Relaxed structures: Fm-3m SrCl2(111) on Fm-3m HfO2(110)

4 cells of SrCl2(111) on 5 of HfO2(110), with [10-1] along [001]; the film is strained by +4.5% and +2.3% in the plane and −3.7% along its normal. The learned potential PET-MAD placed the film on the substrate, for up to three pairs of terminations. DFT then relaxed up to 6 Å on each side of the interface, with the rest of the substrate held and the rest of the film rigid, and the same atoms of each slab alone.

The interface (40 Cl, 55 Hf, 110 O and 20 Sr atoms), relaxed in r2SCAN+rVV10:
225
Lattice="0 5.0379 0 -17.8118 0 0 0 0 51.2" pbc="T T F"
O -16.03 1.212 6.712
O -12.468 1.212 6.712
O -8.905 1.212 6.712
O -5.343 1.212 6.712
O -1.781 1.212 6.712
O -16.03 3.824 6.709
O -12.468 3.824 6.709
O -8.905 3.824 6.709
O -5.343 3.824 6.709
O -1.781 3.824 6.709
Hf -14.248 5.034 6.967
Hf -10.686 5.034 6.967
Hf -7.124 5.034 6.967
Hf -3.561 5.034 6.967
Hf 0.001 5.034 6.967
Hf -16.029 2.517 8.364
Hf -12.466 2.517 8.364
Hf -8.904 2.517 8.364
Hf -5.342 2.517 8.364
Hf -1.779 2.517 8.364
O -14.248 1.262 8.536
O -10.686 1.262 8.536
O -7.124 1.262 8.536
O -3.561 1.262 8.536
O 0.001 1.262 8.536
O -17.81 3.763 8.535
O -14.248 3.763 8.535
O -10.685 3.763 8.535
O -7.123 3.763 8.535
O -3.56 3.763 8.535
O -16.03 1.262 10.316
O -12.467 1.262 10.316
O -8.905 1.262 10.316
O -5.343 1.262 10.316
O -1.78 1.262 10.316
O -16.03 3.783 10.316
O -12.468 3.783 10.316
O -8.905 3.783 10.316
O -5.343 3.783 10.316
O -1.781 3.783 10.316
Hf -14.25 0 10.388
Hf -10.688 0 10.388
Hf -7.125 0 10.388
Hf -3.563 0 10.388
Hf -0.001 0 10.388
O -14.249 1.26 12.102
O -10.687 1.26 12.102
O -7.125 1.26 12.102
O -3.562 1.26 12.102
O 0 1.26 12.102
Hf -16.031 2.519 12.102
Hf -12.468 2.519 12.102
Hf -8.906 2.519 12.102
Hf -5.343 2.519 12.102
Hf -1.781 2.519 12.102
O -14.249 3.779 12.102
O -10.687 3.779 12.102
O -7.125 3.779 12.102
O -3.562 3.779 12.102
O 0 3.779 12.102
Hf -14.249 0 13.883
Hf -10.687 0 13.883
Hf -7.125 0 13.883
Hf -3.562 0 13.883
Hf 0 0 13.883
O -16.031 1.26 13.883
O -12.468 1.26 13.883
O -8.906 1.26 13.883
O -5.343 1.26 13.883
O -1.781 1.26 13.883
O -16.031 3.779 13.883
O -12.468 3.779 13.883
O -8.906 3.779 13.883
O -5.343 3.779 13.883
O -1.781 3.779 13.883
O -14.249 1.26 15.664
O -10.687 1.26 15.664
O -7.125 1.26 15.664
O -3.562 1.26 15.664
O 0 1.26 15.664
Hf -16.031 2.519 15.664
Hf -12.468 2.519 15.664
Hf -8.906 2.519 15.664
Hf -5.343 2.519 15.664
Hf -1.781 2.519 15.664
O -14.249 3.779 15.664
O -10.687 3.779 15.664
O -7.125 3.779 15.664
O -3.562 3.779 15.664
O 0 3.779 15.664
Hf -14.249 0 17.445
Hf -10.687 0 17.445
Hf -7.125 0 17.445
Hf -3.562 0 17.445
Hf 0 0 17.445
O -16.031 1.26 17.445
O -12.468 1.26 17.445
O -8.906 1.26 17.445
O -5.343 1.26 17.445
O -1.781 1.26 17.445
O -16.031 3.779 17.445
O -12.468 3.779 17.445
O -8.906 3.779 17.445
O -5.343 3.779 17.445
O -1.781 3.779 17.445
O -14.249 1.26 19.227
O -10.687 1.26 19.227
O -7.125 1.26 19.227
O -3.562 1.26 19.227
O 0 1.26 19.227
Hf -16.031 2.519 19.227
Hf -12.468 2.519 19.227
Hf -8.906 2.519 19.227
Hf -5.343 2.519 19.227
Hf -1.781 2.519 19.227
O -14.249 3.779 19.227
O -10.687 3.779 19.227
O -7.125 3.779 19.227
O -3.562 3.779 19.227
O 0 3.779 19.227
O -8.934 1.001 20.823
O -1.79 0.984 20.881
O -5.391 3.654 20.936
Hf -14.255 5.035 20.943
Hf -17.808 0.011 21.002
Hf -10.705 0.001 20.953
O -16.034 1.06 20.97
O -12.462 1.093 21.016
O -16.052 3.588 21.048
O -12.449 3.614 20.996
Hf -7.174 5.005 21
Hf -3.493 4.951 20.964
O -8.787 3.553 21.116
O -5.257 1.139 21.159
O -1.857 3.524 21.202
O -7.303 1.328 22.71
Hf -5.329 2.501 22.723
O -14.203 3.979 22.749
O -10.607 1.447 22.77
O -14.257 1.49 22.769
O -0.013 1.522 22.774
O -10.671 3.958 22.793
Hf -12.437 2.652 22.908
O -17.751 4.048 22.93
O -3.933 4.102 22.903
Hf -8.898 2.644 23.037
Hf -16.003 2.703 22.97
O -6.953 3.864 22.98
O -3.365 1.614 23.114
Hf -1.679 2.803 23.292
Hf -10.731 0.148 24.43
Hf -14.134 0.178 24.374
O -5.548 1.458 24.448
Hf -7.141 0.144 24.523
Hf -17.719 0.318 24.53
O -12.412 1.361 24.549
Hf -3.838 0.199 24.573
O -12.463 3.914 24.557
O -15.849 3.954 24.615
O -1.926 4.397 24.574
O -15.937 1.401 24.698
O -8.935 1.355 24.748
O -8.953 3.895 24.662
O -1.089 1.865 25.059
O -5.364 4.175 25.3
Sr -15.3 2.776 26.689
Cl -3.873 1.555 26.895
Sr -9.196 2.62 26.92
Cl -10.804 0.08 27.032
Cl -14.04 0.238 26.979
Cl -17.647 4.55 26.983
Cl -7.551 0.132 27.055
Sr -5.155 4.043 27.908
Sr -1.217 1.939 27.95
Cl -2.502 4.368 28.912
Cl -7.203 2.474 29.041
Cl -16.421 1.982 29.058
Cl -10.256 2.079 30.692
Cl -5.5 4.719 30.827
Cl -14.443 4.562 30.947
Cl -1.331 1.996 30.966
Sr -16.025 2.066 31.902
Sr -7.119 2.066 31.902
Sr -11.572 4.585 31.902
Sr -2.667 4.585 31.902
Cl -13.06 2.066 32.822
Cl -4.154 2.066 32.822
Cl -17.513 4.585 32.822
Cl -8.607 4.585 32.822
Cl -16.023 2.066 34.854
Cl -7.117 2.066 34.854
Cl -11.57 4.585 34.854
Cl -2.665 4.585 34.854
Sr -13.057 2.066 35.775
Sr -4.151 2.066 35.775
Sr -17.51 4.585 35.775
Sr -8.604 4.585 35.775
Cl -10.091 2.066 36.695
Cl -1.186 2.066 36.695
Cl -14.544 4.585 36.695
Cl -5.638 4.585 36.695
Cl -13.055 2.066 38.727
Cl -4.149 2.066 38.727
Cl -17.508 4.585 38.727
Cl -8.602 4.585 38.727
Sr -10.088 2.066 39.647
Sr -1.182 2.066 39.647
Sr -14.541 4.585 39.647
Sr -5.635 4.585 39.647
Cl -16.027 2.066 40.559
Cl -7.121 2.066 40.559
Cl -11.574 4.585 40.559
Cl -2.668 4.585 40.559
Cl -10.057 2.063 42.582
Cl -1.151 2.063 42.582
Cl -14.51 4.582 42.582
Cl -5.604 4.582 42.582
Sr -15.998 2.059 43.486
Sr -7.092 2.059 43.486
Sr -11.545 4.578 43.486
Sr -2.639 4.578 43.486
Cl -13.009 2.064 44.488
Cl -4.104 2.064 44.488
Cl -17.462 4.583 44.488
Cl -8.556 4.583 44.488

The strained slab of Fm-3m SrCl2(111) alone (40 Cl and 20 Sr atoms), relaxed in r2SCAN+rVV10:
60
Lattice="0 5.0379 0 -17.8118 0 0 0 0 30.72" pbc="T T F"
Cl -13.107 2.051 6.648
Cl -4.201 2.051 6.648
Cl -17.56 4.57 6.648
Cl -8.654 4.57 6.648
Sr -10.125 2.05 7.648
Sr -1.219 2.05 7.648
Sr -14.578 4.569 7.648
Sr -5.672 4.569 7.648
Cl -16.067 2.049 8.551
Cl -7.161 2.049 8.551
Cl -11.614 4.568 8.551
Cl -2.708 4.568 8.551
Cl -10.089 2.049 10.575
Cl -1.183 2.049 10.575
Cl -14.542 4.568 10.575
Cl -5.636 4.568 10.575
Sr -16.026 2.049 11.486
Sr -7.12 2.049 11.486
Sr -11.573 4.568 11.486
Sr -2.667 4.568 11.486
Cl -13.06 2.049 12.406
Cl -4.154 2.049 12.406
Cl -17.513 4.568 12.406
Cl -8.607 4.568 12.406
Cl -16.024 2.049 14.438
Cl -7.118 2.049 14.438
Cl -11.571 4.568 14.438
Cl -2.665 4.568 14.438
Sr -13.057 2.049 15.358
Sr -4.151 2.049 15.358
Sr -17.51 4.568 15.358
Sr -8.604 4.568 15.358
Cl -10.092 2.049 16.278
Cl -1.186 2.049 16.278
Cl -14.545 4.568 16.278
Cl -5.639 4.568 16.278
Cl -13.055 2.049 18.31
Cl -4.149 2.049 18.31
Cl -17.508 4.568 18.31
Cl -8.602 4.568 18.31
Sr -10.088 2.049 19.23
Sr -1.182 2.049 19.23
Sr -14.541 4.568 19.23
Sr -5.635 4.568 19.23
Cl -16.027 2.049 20.142
Cl -7.121 2.049 20.142
Cl -11.574 4.568 20.142
Cl -2.668 4.568 20.142
Cl -10.057 2.046 22.165
Cl -1.151 2.046 22.165
Cl -14.51 4.565 22.165
Cl -5.604 4.565 22.165
Sr -15.998 2.042 23.07
Sr -7.092 2.042 23.07
Sr -11.545 4.561 23.07
Sr -2.639 4.561 23.07
Cl -13.01 2.047 24.072
Cl -4.104 2.047 24.072
Cl -17.463 4.566 24.072
Cl -8.557 4.566 24.072
